Relaxed crystal structures

LaThS2 (R-3m), relaxed in r2SCAN:
{"group": "R-3m", "cell": {"a": 4.089, "c": 20.204}, "sites": [["La", "3a", 0, 0, 0], ["Th", "3b", 0, 0, 0.5], ["S", "6c", 0, 0, 0.2478]]}

Pa2AsSe (R-3m), relaxed in r2SCAN:
{"group": "R-3m", "cell": {"a": 4.127, "c": 19.43}, "sites": [["As", "3a", 0, 0, 0], ["Se", "3b", 0, 0, 0.5], ["Pa", "6c", 0, 0, 0.25]]}

Pa2SiSe (R-3m), relaxed in r2SCAN:
{"group": "R-3m", "cell": {"a": 4.09, "c": 19.833}, "sites": [["Si", "3a", 0, 0, 0], ["Se", "3b", 0, 0, 0.5], ["Pa", "6c", 0, 0, 0.2543]]}

PaZrAs2 (R-3m), relaxed in r2SCAN:
{"group": "R-3m", "cell": {"a": 3.969, "c": 19.656}, "sites": [["Pa", "3a", 0, 0, 0], ["Zr", "3b", 0, 0, 0.5], ["As", "6c", 0, 0, 0.2446]]}

PaZrAs2 (R-3m), no spin, relaxed in r2SCAN:
{"group": "R-3m", "cell": {"a": 4.012, "c": 19.083}, "sites": [["Pa", "3a", 0, 0, 0], ["Zr", "3b", 0, 0, 0.5], ["As", "6c", 0, 0, 0.2454]]}

Th2IrS (R-3m), relaxed in r2SCAN:
{"group": "R-3m", "cell": {"a": 4.094, "c": 21.352}, "sites": [["Ir", "3a", 0, 0, 0], ["S", "3b", 0, 0, 0.5], ["Th", "6c", 0, 0, 0.258]]}

Pa2IrAs (R-3m), relaxed in r2SCAN:
{"group": "R-3m", "cell": {"a": 3.947, "c": 21.076}, "sites": [["Ir", "3a", 0, 0, 0], ["As", "3b", 0, 0, 0.5], ["Pa", "6c", 0, 0, 0.2563]]}

Pa2OsAs (R-3m), relaxed in r2SCAN:
{"group": "R-3m", "cell": {"a": 3.959, "c": 20.884}, "sites": [["Os", "3a", 0, 0, 0], ["As", "3b", 0, 0, 0.5], ["Pa", "6c", 0, 0, 0.2584]]}

Pa2OsSe (R-3m), relaxed in r2SCAN:
{"group": "R-3m", "cell": {"a": 3.966, "c": 21.162}, "sites": [["Os", "3a", 0, 0, 0], ["Se", "3b", 0, 0, 0.5], ["Pa", "6c", 0, 0, 0.2606]]}

Pa2OsAs (R-3m), relaxed in PBEsol:
{"group": "R-3m", "cell": {"a": 3.901, "c": 20.761}, "sites": [["Os", "3a", 0, 0, 0], ["As", "3b", 0, 0, 0.5], ["Pa", "6c", 0, 0, 0.2573]]}
